Relaxed structures: P-3m1 MgAl2C2(10-11) on P4/nmm BaHI(001)

4 cells of MgAl2C2(10-11) on 4 of BaHI(001), with [1-210] along [110]; the film is strained by +3.3% and −1.0% in the plane and −0.8% along its normal. The learned potential PET-MAD placed the film on the substrate, for up to three pairs of terminations. DFT then relaxed up to 6 Å on each side of the interface, with the rest of the substrate held and the rest of the film rigid, and the same atoms of each slab alone.

The interface (56 Al, 24 Ba, 56 C, 24 H, 24 I and 28 Mg atoms), relaxed in r2SCAN+rVV10:
212
Lattice="4.7147 4.7147 0 -9.4294 9.4294 0 0 0 53.76" pbc="T T F"
I -2.358 4.715 6.696
I 2.357 4.715 6.696
I -7.072 9.429 6.696
I -2.358 9.429 6.696
Ba 0 2.358 8.107
Ba -4.715 7.073 8.107
Ba 0 7.073 8.107
Ba -4.715 11.787 8.107
H 0 -0.001 9.406
H 2.351 2.355 9.407
H -4.715 4.714 9.406
H 0 4.714 9.406
H -2.364 7.069 9.407
H 2.351 7.069 9.407
H -4.715 9.429 9.406
H -2.364 11.784 9.407
Ba -2.362 4.716 10.731
Ba 2.353 4.716 10.731
Ba -7.077 9.431 10.731
Ba -2.362 9.431 10.731
I 0 2.357 12
I -4.715 7.072 12
I 0 7.072 12
I -4.715 11.787 12
I -2.357 4.715 14.442
I 2.357 4.715 14.442
I -7.072 9.429 14.442
I -2.357 9.429 14.442
Ba 0 2.357 15.739
Ba -4.715 7.072 15.739
Ba 0 7.072 15.739
Ba -4.715 11.787 15.739
H 0 0 17.071
H -2.357 2.357 17.071
H 2.357 2.357 17.071
H -4.715 4.715 17.071
H 0 4.715 17.071
H -7.072 7.072 17.071
H -2.357 7.072 17.071
H -4.715 9.429 17.071
Ba -2.357 4.715 18.403
Ba 2.357 4.715 18.403
Ba -7.072 9.429 18.403
Ba -2.357 9.429 18.403
I 0 2.357 19.7
I -4.715 7.072 19.7
I 0 7.072 19.7
I -4.715 11.787 19.7
I -2.357 4.715 22.142
I 2.357 4.715 22.142
I -7.072 9.429 22.142
I -2.357 9.429 22.142
Ba 0.004 2.367 23.419
Ba -4.723 7.069 23.41
Ba -0.003 7.073 23.446
Ba -4.715 11.79 23.455
H 0.003 0.026 24.737
H -2.345 2.368 24.745
H 2.355 2.365 24.734
H -0.001 4.72 24.723
H -7.064 7.075 24.728
H -2.382 7.07 24.736
H -4.724 9.407 24.748
H -0.006 9.433 24.735
Ba -2.361 4.726 26.058
Ba 2.361 4.728 26.058
Ba -7.084 9.437 26.063
Ba -2.367 9.426 26.055
I 0.017 2.417 27.311
I -4.761 7.053 27.325
I -0.011 7.057 27.377
I -4.699 11.798 27.357
Al 0.962 2.747 30.238
Al -4.887 6.33 30.229
Al 3.355 5.113 30.293
Al -2.529 8.655 30.295
C 0.457 0.928 30.734
C 2.77 3.306 30.712
C -3.07 6.841 30.732
C -0.721 9.236 30.716
Mg -2.78 4.187 30.942
Mg -0.423 6.507 30.877
Mg -6.319 10.07 30.942
Mg -3.923 12.435 30.893
C -0.381 4.114 31.093
C 1.997 6.462 31.101
C -6.252 7.677 31.097
C -3.88 10.011 31.104
Al -0.974 2.369 31.814
Al 1.374 4.705 31.791
Al -4.502 8.263 31.81
Al -2.121 10.634 31.794
Al -2.711 6.482 32.665
Al -0.361 8.834 32.656
Al -8.617 10.007 32.667
Al -6.257 12.37 32.655
C -3.288 4.692 33.328
C -0.925 7.05 33.332
C -6.827 10.584 33.328
C -4.472 12.935 33.331
Mg -0.759 4.52 33.555
Mg 1.588 6.861 33.555
Mg -6.649 8.056 33.554
Mg -4.279 10.419 33.555
C -0.608 2.002 33.735
C 1.75 4.36 33.725
C -4.137 7.901 33.734
C -1.781 10.258 33.727
Al 1.195 2.559 34.353
Al 3.549 4.914 34.354
Al -4.695 6.097 34.352
Al -2.336 8.457 34.355
Al -2.951 4.353 35.277
Al -0.594 6.713 35.279
Al -6.485 10.248 35.276
Al -4.131 12.605 35.278
C -1.152 4.916 35.928
C 1.205 7.273 35.928
C -7.045 8.452 35.928
C -4.688 10.809 35.928
Mg -0.99 2.39 36.109
Mg 1.367 4.747 36.109
Mg -4.526 8.283 36.109
Mg -2.169 10.64 36.109
C 1.527 2.223 36.29
C 3.885 4.581 36.29
C -4.366 5.759 36.29
C -2.008 8.117 36.29
Al -2.567 6.322 36.938
Al -0.21 8.679 36.938
Al -8.46 9.858 36.938
Al -6.103 12.215 36.938
Al -0.809 4.569 37.861
Al 1.548 6.927 37.861
Al -6.702 8.105 37.861
Al -4.345 10.463 37.861
C -1.369 2.776 38.51
C 0.988 5.133 38.51
C -4.905 8.669 38.51
C -2.548 11.027 38.51
Mg 1.15 2.607 38.69
Mg 3.507 4.964 38.69
Mg -4.744 6.143 38.69
Mg -2.386 8.5 38.69
C -2.226 5.977 38.871
C 0.131 8.334 38.871
C -8.119 9.513 38.871
C -5.762 11.87 38.871
Al -2.784 4.182 39.519
Al -0.427 6.539 39.519
Al -6.32 10.075 39.519
Al -3.963 12.433 39.519
Al -1.026 2.429 40.442
Al 1.331 4.787 40.442
Al -4.562 8.323 40.442
Al -2.205 10.68 40.442
C 0.771 2.993 41.091
C 3.128 5.351 41.091
C -5.123 6.529 41.091
C -2.765 8.887 41.091
Mg -2.604 6.36 41.271
Mg -0.246 8.718 41.271
Mg -8.497 9.896 41.271
Mg -6.14 12.254 41.271
C -2.443 3.837 41.452
C -0.086 6.194 41.452
C -5.979 9.73 41.452
C -3.622 12.087 41.452
Al -0.644 4.399 42.101
Al 1.713 6.757 42.101
Al -6.538 7.935 42.101
Al -4.18 10.293 42.101
Al 1.104 2.653 43.024
Al 3.461 5.011 43.024
Al -4.789 6.189 43.024
Al -2.432 8.546 43.024
C 0.552 0.848 43.634
C 2.91 3.206 43.634
C -2.984 6.742 43.634
C -0.626 9.099 43.634
Mg -2.836 4.233 43.819
Mg -0.479 6.591 43.819
Mg -6.372 10.127 43.819
Mg -4.015 12.484 43.819
C -0.307 4.065 44.048
C 2.05 6.422 44.048
C -6.201 7.601 44.048
C -3.843 9.958 44.048
Al -0.876 2.276 44.72
Al 1.481 4.633 44.72
Al -4.412 8.169 44.72
Al -2.055 10.527 44.72
Al -2.619 6.371 45.562
Al -0.262 8.728 45.562
Al -8.513 9.907 45.562
Al -6.155 12.264 45.562
C -3.241 4.637 46.276
C -0.884 6.994 46.276
C -6.777 10.53 46.276
C -4.42 12.887 46.276
Mg -0.805 4.577 46.489
Mg 1.552 6.934 46.489
Mg -6.698 8.113 46.489
Mg -4.341 10.47 46.489
C -0.523 1.917 46.659
C 1.834 4.274 46.659
C -4.059 7.81 46.659
C -1.702 10.168 46.659
Al 1.297 2.454 47.09
Al 3.654 4.811 47.09
Al -4.597 5.99 47.09
Al -2.24 8.347 47.09

The strained slab of P-3m1 MgAl2C2(10-11) alone (56 Al, 56 C and 28 Mg atoms), relaxed in r2SCAN+rVV10:
140
Lattice="4.7147 4.7147 0 -9.4294 9.4294 0 0 0 30.24" pbc="T T F"
Al 0.991 2.767 6.706
Al 3.349 5.124 6.706
Al -4.902 6.303 6.706
Al -2.545 8.66 6.706
C 0.45 0.951 7.148
C 2.807 3.308 7.148
C -3.087 6.845 7.148
C -0.729 9.202 7.148
Mg -2.769 4.176 7.335
Mg -0.412 6.534 7.335
Mg -6.305 10.069 7.335
Mg -3.948 12.427 7.335
C -0.361 4.119 7.533
C 1.997 6.477 7.533
C -6.254 7.655 7.533
C -3.897 10.013 7.533
Al -0.971 2.372 8.237
Al 1.386 4.729 8.237
Al -4.507 8.265 8.237
Al -2.149 10.623 8.237
Al -2.717 6.477 9.087
Al -0.36 8.834 9.087
Al -8.611 10.013 9.087
Al -6.253 12.37 9.087
C -3.29 4.693 9.759
C -0.933 7.05 9.759
C -6.826 10.586 9.759
C -4.469 12.944 9.759
Mg -0.758 4.518 9.986
Mg 1.6 6.875 9.986
Mg -6.651 8.054 9.986
Mg -4.294 10.411 9.986
C -0.606 2.007 10.163
C 1.751 4.364 10.163
C -4.142 7.9 10.163
C -1.785 10.258 10.163
Al 1.197 2.56 10.783
Al 3.555 4.918 10.783
Al -4.696 6.096 10.783
Al -2.339 8.454 10.783
Al -2.951 4.356 11.707
Al -0.594 6.713 11.707
Al -6.488 10.249 11.707
Al -4.13 12.607 11.707
C -1.152 4.916 12.357
C 1.206 7.274 12.357
C -7.045 8.452 12.357
C -4.688 10.81 12.357
Mg -0.99 2.39 12.538
Mg 1.367 4.747 12.538
Mg -4.526 8.283 12.538
Mg -2.168 10.641 12.538
C 1.528 2.224 12.719
C 3.885 4.581 12.719
C -4.365 5.76 12.719
C -2.008 8.117 12.719
Al -2.567 6.322 13.367
Al -0.209 8.68 13.367
Al -8.46 9.858 13.367
Al -6.103 12.216 13.367
Al -0.809 4.57 14.29
Al 1.549 6.927 14.29
Al -6.702 8.106 14.29
Al -4.345 10.463 14.29
C -1.369 2.776 14.939
C 0.988 5.134 14.939
C -4.905 8.67 14.939
C -2.548 11.027 14.939
Mg 1.15 2.607 15.119
Mg 3.508 4.965 15.119
Mg -4.743 6.143 15.119
Mg -2.386 8.501 15.119
C -2.225 5.977 15.3
C 0.132 8.334 15.3
C -8.119 9.513 15.3
C -5.761 11.87 15.3
Al -2.784 4.182 15.949
Al -0.426 6.54 15.949
Al -6.32 10.076 15.949
Al -3.963 12.433 15.949
Al -1.026 2.43 16.871
Al 1.331 4.787 16.871
Al -4.562 8.323 16.871
Al -2.205 10.68 16.871
C 0.771 2.994 17.52
C 3.128 5.351 17.52
C -5.122 6.53 17.52
C -2.765 8.887 17.52
Mg -2.603 6.361 17.7
Mg -0.246 8.718 17.7
Mg -8.496 9.897 17.7
Mg -6.139 12.254 17.7
C -2.443 3.837 17.881
C -0.085 6.194 17.881
C -5.979 9.73 17.881
C -3.621 12.088 17.881
Al -0.644 4.4 18.53
Al 1.714 6.757 18.53
Al -6.537 7.936 18.53
Al -4.18 10.293 18.53
Al 1.104 2.654 19.453
Al 3.462 5.011 19.453
Al -4.789 6.189 19.453
Al -2.432 8.547 19.453
C 0.553 0.849 20.063
C 2.91 3.206 20.063
C -2.983 6.742 20.063
C -0.626 9.099 20.063
Mg -2.836 4.234 20.248
Mg -0.479 6.591 20.248
Mg -6.372 10.127 20.248
Mg -4.015 12.484 20.248
C -0.307 4.065 20.477
C 2.051 6.422 20.477
C -6.2 7.601 20.477
C -3.843 9.958 20.477
Al -0.876 2.276 21.149
Al 1.482 4.633 21.149
Al -4.412 8.169 21.149
Al -2.054 10.527 21.149
Al -2.619 6.371 21.991
Al -0.262 8.728 21.991
Al -8.512 9.907 21.991
Al -6.155 12.264 21.991
C -3.241 4.637 22.705
C -0.884 6.994 22.705
C -6.777 10.53 22.705
C -4.42 12.888 22.705
Mg -0.804 4.577 22.918
Mg 1.553 6.934 22.918
Mg -6.698 8.113 22.918
Mg -4.34 10.47 22.918
C -0.523 1.917 23.088
C 1.834 4.274 23.088
C -4.059 7.811 23.088
C -1.702 10.168 23.088
Al 1.297 2.454 23.518
Al 3.654 4.811 23.518
Al -4.596 5.99 23.518
Al -2.239 8.347 23.518
